Relaxed point defects in ZnSe2Li2 (Pmm2)

Each is one defect in a periodic cell, named by the atoms that it adds and removes. Nearby atoms may have rearranged, and its site needn't be the most stable one. Unless it was free, the lattice is the bulk crystal's, which may come from another functional.

Zn in place of one Li atom (Li79Se80Zn41, charge +1), relaxed in r2SCAN+rVV10:
200
Lattice="8.2057 -8.2175 0 -8.2057 -8.2175 0 0 0 -28.8563" pbc="T T T"
Se -4.108 -10.26 -28.844
Se 0.005 -10.28 -28.844
Se 4.098 -10.279 -28.844
Se 0 -6.162 -28.848
Se 4.103 -6.161 -28.849
Se 0.005 -2.044 -28.844
Zn -0.081 -12.339 -27.475
Zn -4.023 -8.201 -27.475
Zn 8.126 -8.202 -27.475
Zn -4.024 -4.12 -27.475
Zn 0.015 -8.215 -27.445
Zn 4.089 -8.213 -27.445
Zn 0.014 -4.11 -27.445
Zn 4.087 -4.108 -27.445
Se -2.065 -12.326 -26.017
Se 2.05 -12.341 -26.04
Se -6.154 -8.198 -26.04
Se -2.039 -8.216 -26.017
Se 2.051 -8.25 -26.02
Se 6.142 -8.215 -26.017
Se -2.04 -4.108 -26.016
Se 2.051 -4.072 -26.019
Zn 2.045 -14.378 -24.749
Li -2.052 -10.271 -24.672
Li 6.153 -10.27 -24.673
Li -2.032 -6.162 -24.681
Li 2.049 -6.161 -24.724
Li 6.134 -6.162 -24.68
Li -6.154 -10.256 -24.631
Li 2.051 -10.283 -24.631
Li -0.04 -12.303 -24.374
Li -4.067 -8.238 -24.376
Li 0.012 -8.225 -24.371
Li 4.089 -8.226 -24.371
Li 8.168 -8.237 -24.377
Li -4.065 -4.087 -24.375
Li 0.012 -4.098 -24.37
Li 4.089 -4.099 -24.371
Se 0.063 -14.379 -23.076
Se -4.166 -6.163 -23.079
Se -4.105 -10.27 -23.024
Se 0.002 -10.271 -23.024
Se 4.101 -10.272 -23.025
Se 0.005 -6.162 -23.046
Se 4.094 -6.162 -23.048
Se 0.002 -2.052 -23.025
Zn -2.051 -10.27 -21.604
Zn 2.052 -10.269 -21.589
Zn 6.154 -10.27 -21.605
Zn -1.979 -6.163 -21.579
Zn 2.049 -6.166 -21.593
Zn 6.073 -6.162 -21.579
Zn 2.051 -2.062 -21.59
Zn -6.154 -6.167 -21.54
Se -2.039 -12.33 -20.269
Se -2.062 -8.212 -20.267
Se 2.051 -8.217 -20.253
Se 6.166 -8.211 -20.268
Se -2.063 -4.113 -20.268
Se 2.05 -4.113 -20.254
Se 2.052 -12.321 -20.247
Se -6.154 -8.227 -20.245
Zn 0.004 -12.331 -18.871
Zn -8.204 -8.214 -18.87
Zn -4.104 -8.214 -18.871
Zn -0.004 -8.213 -18.882
Zn 4.108 -8.213 -18.883
Zn -4.105 -4.114 -18.869
Zn -0.005 -4.115 -18.881
Zn 4.108 -4.114 -18.882
Se 0 -14.381 -17.535
Se -4.101 -10.274 -17.547
Se -0.001 -10.268 -17.548
Se 4.106 -10.267 -17.548
Se -4.101 -6.166 -17.535
Se -0.002 -6.165 -17.544
Se 4.105 -6.165 -17.543
Se -0.002 -2.058 -17.547
Zn -2.05 -10.272 -16.176
Zn 2.052 -10.268 -16.182
Zn -6.153 -6.163 -16.172
Zn -2.049 -6.164 -16.171
Zn 2.052 -6.163 -16.179
Zn 6.153 -6.164 -16.171
Zn -2.051 -2.055 -16.176
Zn 2.051 -2.06 -16.182
Se -2.05 -12.325 -14.827
Se 2.051 -12.322 -14.835
Se -6.153 -8.223 -14.837
Se -2.053 -8.219 -14.828
Se 2.053 -8.217 -14.835
Se 6.155 -8.22 -14.828
Se -2.05 -4.108 -14.827
Se 2.051 -4.109 -14.833
Zn 0.003 -12.325 -13.474
Zn 4.1 -12.324 -13.475
Zn -4.105 -8.219 -13.474
Zn 0.003 -8.219 -13.475
Zn 4.102 -8.218 -13.474
Zn 0.002 -4.109 -13.473
Zn 4.101 -4.108 -13.475
Zn 0.003 -0.002 -13.475
Se 0.002 -14.381 -12.056
Se -4.103 -10.272 -12.054
Se 0.001 -10.272 -12.054
Se 4.102 -10.271 -12.054
Se -4.104 -6.163 -12.056
Se 0.001 -6.163 -12.055
Se 4.102 -6.163 -12.055
Se 0.001 -2.056 -12.054
Li -2.051 -10.272 -10.624
Li 2.052 -10.272 -10.622
Li -6.154 -6.163 -10.624
Li -2.052 -6.163 -10.626
Li 2.052 -6.163 -10.623
Li 6.155 -6.163 -10.625
Li -2.051 -2.055 -10.624
Li 2.052 -2.055 -10.622
Li 0 -12.327 -10.495
Li -4.103 -8.217 -10.495
Li 0.001 -8.217 -10.496
Li 4.103 -8.217 -10.494
Li -4.103 -4.109 -10.496
Li 0.001 -4.109 -10.494
Li 4.103 -4.109 -10.495
Li 0 0 -10.496
Se -2.052 -12.327 -9.049
Se 2.052 -12.326 -9.048
Se -6.154 -8.217 -9.048
Se -2.051 -8.217 -9.049
Se 2.051 -8.217 -9.048
Se 6.155 -8.217 -9.049
Se -2.051 -4.109 -9.049
Se 2.052 -4.109 -9.047
Li -2.051 -10.272 -7.557
Li 2.052 -10.272 -7.556
Li -6.154 -6.163 -7.557
Li -2.05 -6.163 -7.556
Li 2.052 -6.163 -7.554
Li 6.153 -6.163 -7.556
Li -2.051 -2.054 -7.557
Li 2.052 -2.054 -7.556
Li 0 -12.326 -7.534
Li -4.102 -8.217 -7.534
Li 0 -8.217 -7.532
Li 4.103 -8.217 -7.533
Li -4.102 -4.109 -7.533
Li 0 -4.109 -7.533
Li 4.103 -4.109 -7.532
Li 0 0 -7.533
Se -0.001 -14.38 -6.027
Se -4.102 -10.272 -6.027
Se 0 -10.271 -6.027
Se 4.103 -10.271 -6.027
Se -4.101 -6.163 -6.027
Se 0.001 -6.163 -6.024
Se 4.102 -6.163 -6.024
Se 0 -2.054 -6.027
Li -0.002 -12.326 -4.545
Li -2.051 -10.271 -4.518
Li 2.052 -10.271 -4.52
Li -4.101 -8.217 -4.545
Li 0.001 -8.218 -4.541
Li 4.102 -8.218 -4.541
Li 8.204 -8.217 -4.545
Li -6.154 -6.162 -4.524
Li -2.05 -6.163 -4.517
Li 2.052 -6.162 -4.514
Li 6.153 -6.162 -4.517
Li -4.101 -4.108 -4.545
Li 0.001 -4.107 -4.541
Li 4.102 -4.107 -4.541
Li -2.051 -2.054 -4.518
Li 2.052 -2.054 -4.52
Se -2.053 -12.323 -3.002
Se 2.052 -12.326 -3.008
Se -6.154 -8.215 -3.008
Se -2.049 -8.219 -3.001
Se 2.052 -8.22 -2.999
Se 6.152 -8.218 -3.002
Se -2.049 -4.106 -3.002
Se 2.051 -4.105 -2.999
Li -4.103 -12.324 -1.576
Li 0.001 -12.318 -1.59
Li 4.102 -12.318 -1.59
Li -4.104 -8.222 -1.59
Li 0 -8.216 -1.575
Li 4.102 -8.216 -1.576
Li 0.001 -4.108 -1.576
Li 0 -0.006 -1.59
Li -6.154 -6.162 -1.458
Li -6.154 -10.265 -1.444
Li -2.051 -10.271 -1.436
Li 2.052 -10.277 -1.444
Li -2.047 -6.162 -1.448
Li 2.051 -6.162 -1.44
Li 6.15 -6.162 -1.449
Li -2.052 -2.053 -1.436
Se 0.003 -14.379 -0.006
Se -4.106 -6.161 -0.006

One interstitial Li atom (Li161Se160Zn80, charge +1), relaxed in r2SCAN+rVV10:
401
Lattice="0 -16.4349 0 16.4114 -8.2175 0 0 0 28.8563" pbc="T T T"
Se 12.33 -22.598 -0.001
Se 8.202 -18.487 -0.001
Se 12.31 -18.489 -0.001
Se 0.005 -14.38 0.007
Se 4.096 -14.379 0.007
Se 8.183 -14.379 -0.001
Se 8.203 -10.271 -0.002
Se 12.31 -10.27 -0.003
Zn 12.272 -20.542 1.409
Zn 16.307 -20.444 1.418
Zn 4.208 -16.531 1.417
Zn 8.241 -16.435 1.409
Zn 12.315 -16.429 1.412
Zn 16.406 -16.411 1.42
Li 2.051 -14.38 1.395
Zn 16.404 -12.35 1.421
Zn 8.24 -12.321 1.409
Zn 12.315 -12.328 1.411
Zn 4.205 -12.226 1.418
Zn 16.307 -8.316 1.418
Zn 4.109 -8.193 1.421
Zn 8.198 -8.212 1.412
Zn 12.273 -8.221 1.409
Zn 4.106 -4.131 1.42
Zn 8.196 -4.111 1.412
Se 10.246 -20.543 2.828
Se 14.334 -20.548 2.845
Se 2.051 -16.415 2.807
Se 6.18 -16.43 2.845
Se 10.267 -16.434 2.829
Se 14.363 -16.437 2.823
Se 2.05 -12.345 2.807
Se 6.179 -12.33 2.844
Se 10.266 -12.326 2.828
Se 14.362 -12.323 2.823
Se 2.051 -8.235 2.817
Se 6.15 -8.22 2.823
Se 10.247 -8.217 2.828
Se 14.334 -8.213 2.844
Se 2.05 -4.091 2.817
Se 6.149 -4.105 2.823
Li 14.34 -22.598 4.206
Li 6.164 -18.497 4.191
Li 10.257 -18.489 4.182
Li 14.349 -18.48 4.19
Li 6.173 -14.38 4.206
Li 10.267 -14.38 4.18
Li 14.361 -14.38 4.176
Li 2.051 -10.277 4.195
Li 6.164 -10.263 4.19
Li 10.257 -10.271 4.181
Li 14.349 -10.28 4.19
Li 2.051 -6.163 4.166
Li 6.152 -6.162 4.176
Li 10.246 -6.163 4.18
Li 2.051 -2.049 4.194
Li 2.051 -14.38 4.317
Li 16.368 -20.551 4.515
Li 12.279 -20.539 4.504
Li 4.143 -16.427 4.515
Li 8.234 -16.438 4.504
Li 12.311 -16.432 4.489
Li 4.145 -12.333 4.515
Li 8.234 -12.321 4.503
Li 12.311 -12.328 4.488
Li -0.001 -8.217 4.486
Li 4.102 -8.217 4.486
Li 8.203 -8.215 4.488
Li 12.279 -8.222 4.502
Li 16.371 -8.21 4.513
Li -0.001 -4.108 4.486
Li 4.102 -4.109 4.486
Li 8.202 -4.111 4.488
Se 16.408 -22.598 5.845
Se 8.205 -18.493 5.83
Se 12.308 -18.485 5.83
Se 4.105 -14.38 5.845
Se 8.21 -14.379 5.828
Se 12.311 -14.379 5.827
Se 0.004 -10.274 5.823
Se 4.1 -10.274 5.822
Se 8.206 -10.267 5.829
Se 12.308 -10.276 5.83
Se 0.002 -6.162 5.821
Se 4.1 -6.163 5.821
Se 8.202 -6.164 5.827
Se 12.303 -6.164 5.828
Se 0.003 -2.052 5.822
Se 4.098 -2.052 5.822
Zn 2.051 -6.163 7.247
Zn 14.337 -22.602 7.269
Zn 6.155 -18.488 7.255
Zn 10.257 -18.489 7.257
Zn 14.359 -18.49 7.255
Zn 2.051 -14.381 7.294
Zn 6.176 -14.376 7.27
Zn 10.266 -14.376 7.258
Zn 14.364 -14.38 7.251
Zn 2.053 -10.269 7.256
Zn 6.156 -10.269 7.255
Zn 10.257 -10.271 7.256
Zn 14.358 -10.274 7.255
Zn 6.149 -6.163 7.251
Zn 10.248 -6.167 7.258
Zn 2.05 -2.056 7.256
Se 10.249 -20.544 8.597
Se 14.354 -20.541 8.599
Se 2.051 -16.445 8.609
Se 6.159 -16.437 8.599
Se 10.264 -16.434 8.597
Se 14.365 -16.435 8.595
Se 2.051 -12.316 8.609
Se 6.159 -12.32 8.6
Se 10.264 -12.324 8.599
Se 14.365 -12.327 8.596
Se 2.05 -8.217 8.596
Se 6.148 -8.216 8.596
Se 10.249 -8.219 8.599
Se 14.354 -8.223 8.601
Se 2.051 -4.109 8.596
Se 6.148 -4.108 8.595
Zn 12.296 -20.542 9.962
Zn 16.402 -20.541 9.965
Zn 4.11 -16.436 9.965
Zn 8.216 -16.435 9.962
Zn 12.318 -16.433 9.961
Zn 4.11 -12.322 9.966
Zn 8.216 -12.323 9.964
Zn 12.318 -12.325 9.963
Zn 0.002 -8.214 9.962
Zn 4.097 -8.214 9.963
Zn 8.194 -8.217 9.963
Zn 12.297 -8.219 9.964
Zn 16.403 -8.22 9.966
Zn 0.003 -4.11 9.963
Zn 4.098 -4.111 9.962
Zn 8.195 -4.109 9.961
Se 16.409 -22.598 11.316
Se 8.205 -18.489 11.316
Se 12.309 -18.488 11.316
Se 4.104 -14.38 11.317
Se 8.208 -14.379 11.317
Se 12.311 -14.38 11.316
Se -0.001 -10.269 11.316
Se 4.103 -10.269 11.317
Se 8.205 -10.27 11.318
Se 12.309 -10.272 11.318
Se 0 -6.162 11.318
Se 4.102 -6.163 11.318
Se 8.202 -6.163 11.316
Se 12.306 -6.163 11.317
Se -0.001 -2.056 11.317
Se 4.103 -2.056 11.316
Zn 14.359 -22.598 12.679
Zn 6.154 -18.49 12.681
Zn 10.257 -18.489 12.681
Zn 14.36 -18.488 12.681
Zn 2.051 -14.38 12.678
Zn 6.155 -14.38 12.679
Zn 10.259 -14.379 12.68
Zn 14.361 -14.38 12.68
Zn 2.051 -10.271 12.68
Zn 6.154 -10.27 12.682
Zn 10.257 -10.271 12.682
Zn 14.36 -10.272 12.682
Zn 2.051 -6.163 12.68
Zn 6.153 -6.163 12.681
Zn 10.255 -6.163 12.68
Zn 2.051 -2.054 12.68
Se 10.256 -20.544 14.029
Se 14.358 -20.544 14.028
Se 2.05 -16.434 14.028
Se 6.154 -16.434 14.028
Se 10.256 -16.433 14.029
Se 14.359 -16.433 14.03
Se 2.05 -12.326 14.028
Se 6.154 -12.326 14.029
Se 10.256 -12.326 14.03
Se 14.359 -12.326 14.03
Se 2.05 -8.217 14.029
Se 6.153 -8.216 14.03
Se 10.256 -8.216 14.03
Se 14.358 -8.217 14.029
Se 2.05 -4.108 14.03
Se 6.153 -4.109 14.03
Zn 12.307 -20.543 15.377
Zn 4.102 -16.433 15.376
Zn 8.205 -16.433 15.377
Zn 12.307 -16.433 15.378
Zn -0.002 -12.325 15.376
Zn 4.102 -12.325 15.376
Zn 8.205 -12.325 15.378
Zn 12.307 -12.325 15.378
Zn -0.001 -8.216 15.377
Zn 4.102 -8.216 15.377
Zn 8.204 -8.215 15.378
Zn 12.307 -8.216 15.378
Zn -0.001 -4.107 15.377
Zn 4.102 -4.107 15.377
Zn 8.204 -4.108 15.378
Zn -0.002 0.002 15.376
Se 8.206 -18.488 16.795
Se 12.307 -18.488 16.795
Se -0.001 -14.38 16.794
Se 4.103 -14.379 16.794
Se 8.205 -14.379 16.795
Se 12.307 -14.379 16.796
Se -0.001 -10.271 16.794
Se 4.103 -10.271 16.794
Se 8.206 -10.271 16.795
Se 12.307 -10.271 16.795
Se -0.001 -6.162 16.795
Se 4.103 -6.162 16.795
Se 8.206 -6.162 16.796
Se 12.308 -6.162 16.796
Se -0.001 -2.053 16.794
Se 4.103 -2.053 16.794
Li 14.359 -22.597 18.219
Li 6.154 -18.489 18.219
Li 10.257 -18.489 18.221
Li 14.359 -18.488 18.219
Li 2.051 -14.38 18.217
Li 6.154 -14.38 18.219
Li 10.256 -14.38 18.221
Li 14.358 -14.38 18.219
Li 2.051 -10.271 18.217
Li 6.154 -10.271 18.219
Li 10.257 -10.271 18.221
Li 14.359 -10.271 18.219
Li 2.051 -6.162 18.218
Li 6.155 -6.162 18.219
Li 10.257 -6.162 18.221
Li 2.051 -2.054 18.217
Li 12.307 -20.543 18.354
Li 4.103 -16.434 18.352
Li 8.206 -16.434 18.354
Li 12.307 -16.434 18.354
Li -0.001 -12.325 18.352
Li 4.103 -12.325 18.352
Li 8.206 -12.325 18.354
Li 12.307 -12.325 18.354
Li -0.001 -8.217 18.353
Li 4.103 -8.217 18.353
Li 8.206 -8.217 18.354
Li 12.308 -8.217 18.354
Li -0.002 -4.108 18.353
Li 4.103 -4.108 18.353
Li 8.206 -4.108 18.354
Li -0.001 0.001 18.352
Se 10.257 -20.543 19.8
Se 14.359 -20.543 19.799
Se 2.051 -16.434 19.797
Se 6.154 -16.434 19.799
Se 10.256 -16.435 19.8
Se 14.358 -16.434 19.798
Se 2.051 -12.325 19.797
Se 6.154 -12.325 19.799
Se 10.256 -12.325 19.8
Se 14.358 -12.325 19.798
Se 2.051 -8.217 19.797
Se 6.155 -8.217 19.798
Se 10.257 -8.217 19.8
Se 14.359 -8.217 19.799
Se 2.051 -4.108 19.797
Se 6.155 -4.108 19.798
Li 14.357 -22.597 21.289
Li 12.308 -20.543 21.315
Li 6.156 -18.489 21.291
Li 10.256 -18.489 21.295
Li 14.357 -18.488 21.291
Li 4.103 -16.435 21.308
Li 8.205 -16.434 21.315
Li 12.307 -16.434 21.315
Li 2.051 -14.38 21.284
Li 6.156 -14.38 21.289
Li 10.255 -14.38 21.294
Li 14.356 -14.38 21.291
Li -0.001 -12.324 21.308
Li 4.103 -12.324 21.308
Li 8.205 -12.325 21.315
Li 12.307 -12.325 21.315
Li 2.051 -10.271 21.288
Li 6.156 -10.271 21.291
Li 10.257 -10.271 21.295
Li 14.357 -10.272 21.291
Li -0.001 -8.216 21.31
Li 4.103 -8.216 21.31
Li 8.206 -8.217 21.315
Li 12.308 -8.217 21.315
Li 2.051 -6.162 21.29
Li 6.156 -6.162 21.291
Li 10.258 -6.162 21.294
Li -0.002 -4.109 21.31
Li 4.103 -4.109 21.31
Li 8.206 -4.108 21.315
Li 2.051 -2.054 21.288
Li -0.001 0 21.308
Se 8.205 -18.487 22.821
Se 12.308 -18.49 22.821
Se -0.001 -14.38 22.815
Se 4.102 -14.38 22.815
Se 8.203 -14.38 22.821
Se 12.306 -14.38 22.819
Se -0.001 -10.271 22.817
Se 4.103 -10.271 22.817
Se 8.205 -10.272 22.821
Se 12.308 -10.27 22.821
Se -0.002 -6.162 22.817
Se 4.103 -6.162 22.817
Se 8.207 -6.162 22.819
Se 12.31 -6.162 22.821
Se -0.002 -2.053 22.817
Se 4.103 -2.053 22.817
Li 14.359 -22.597 24.327
Li 8.21 -20.543 24.311
Li 12.307 -20.543 24.312
Li 16.406 -20.542 24.298
Li 6.155 -18.49 24.33
Li 10.256 -18.488 24.336
Li 14.358 -18.487 24.33
Li 4.107 -16.435 24.298
Li 8.206 -16.434 24.312
Li 12.302 -16.433 24.311
Li 16.406 -16.433 24.306
Li 2.051 -14.379 24.303
Li 6.154 -14.38 24.327
Li 10.255 -14.38 24.335
Li 14.356 -14.38 24.329
Li 4.107 -12.324 24.298
Li 8.206 -12.326 24.312
Li 12.302 -12.326 24.311
Li 16.406 -12.327 24.305
Li 2.051 -10.264 24.319
Li 6.155 -10.269 24.33
Li 10.256 -10.271 24.336
Li 14.358 -10.273 24.33
Li 4.107 -8.215 24.306
Li 8.21 -8.216 24.311
Li 12.307 -8.217 24.312
Li 16.406 -8.218 24.298
Li 2.051 -6.162 24.325
Li 6.157 -6.162 24.329
Li 10.258 -6.162 24.336
Li 4.107 -4.109 24.305
Li 2.051 -2.06 24.318
Se 10.261 -20.543 25.844
Se 14.366 -20.545 25.845
Se 2.05 -16.436 25.831
Se 6.146 -16.431 25.845
Se 10.252 -16.434 25.844
Se 14.355 -16.434 25.839
Se 2.05 -12.323 25.831
Se 6.147 -12.328 25.845
Se 10.252 -12.326 25.844
Se 14.355 -12.326 25.839
Se 2.051 -8.217 25.838
Se 6.158 -8.216 25.839
Se 10.261 -8.216 25.844
Se 14.366 -8.214 25.845
Se 2.051 -4.107 25.838
Se 6.158 -4.108 25.839
Li 12.307 -20.54 27.28
Li 4.098 -16.466 27.259
Li 8.205 -16.437 27.28
Li 12.301 -16.431 27.279
Li 16.404 -16.416 27.263
Li 2.049 -14.379 27.303
Li 0.002 -12.291 27.259
Li 4.099 -12.292 27.259
Li 8.205 -12.322 27.28
Li 12.301 -12.328 27.279
Li 16.404 -12.344 27.263
Li 4.109 -8.198 27.263
Li 8.212 -8.213 27.279
Li 12.308 -8.219 27.28
Li 4.109 -4.126 27.263
Li 8.212 -4.11 27.279
Li 0.002 -0.032 27.259
Li 14.355 -22.597 27.396
Li 6.165 -18.496 27.408
Li 10.256 -18.488 27.419
Li 14.347 -18.48 27.408
Li 6.158 -14.379 27.396
Li 10.246 -14.38 27.42
Li 14.347 -14.38 27.414
Li 2.051 -10.257 27.399
Li 6.165 -10.262 27.407
Li 10.256 -10.271 27.418
Li 14.348 -10.28 27.407
Li 2.051 -6.162 27.41
Li 6.165 -6.162 27.414
Li 10.266 -6.162 27.42
Li 2.051 -2.067 27.399
Se 0.002 -10.254 28.834
Se 4.1 -10.253 28.834
Se -0.001 -6.163 28.842
Se 4.103 -6.162 28.843
Se 0.002 -2.072 28.834
Se 4.099 -2.07 28.834
Se 12.301 -14.379 28.851
Se 8.212 -6.162 28.852
